Relaxed crystal structures

Cs2IBr (R-3m), relaxed in HSE06:
{"group": "R-3m", "cell": {"a": 5.37, "c": 26.412}, "sites": [["Cs", "6c", 0, 0, 0.2554], ["Br", "3a", 0, 0, 0], ["I", "3b", 0, 0, 0.5]]}

CsRbI2 (R-3m), relaxed in HSE06:
{"group": "R-3m", "cell": {"a": 5.401, "c": 26.56}, "sites": [["I", "6c", 0, 0, 0.2544], ["Rb", "3a", 0, 0, 0], ["Cs", "3b", 0, 0, 0.5]]}

Cs2NaI (R-3m), relaxed in HSE06:
{"group": "R-3m", "cell": {"a": 5.646, "c": 30.912}, "sites": [["Cs", "6c", 0, 0, 0.262], ["I", "3a", 0, 0, 0], ["Na", "3b", 0, 0, 0.5]]}

Cs2AgI (R-3m), relaxed in HSE06:
{"group": "R-3m", "cell": {"a": 5.514, "c": 27.327}, "sites": [["Cs", "6c", 0, 0, 0.2506], ["I", "3a", 0, 0, 0], ["Ag", "3b", 0, 0, 0.5]]}

Cs2AuI (R-3m), relaxed in HSE06:
{"group": "R-3m", "cell": {"a": 5.365, "c": 26.409}, "sites": [["Cs", "6c", 0, 0, 0.2462], ["I", "3a", 0, 0, 0], ["Au", "3b", 0, 0, 0.5]]}

CsLaSe2 (R-3m), relaxed in HSE06:
{"group": "R-3m", "cell": {"a": 4.484, "c": 25.068}, "sites": [["Se", "6c", 0, 0, 0.2696], ["La", "3a", 0, 0, 0], ["Cs", "3b", 0, 0, 0.5]]}
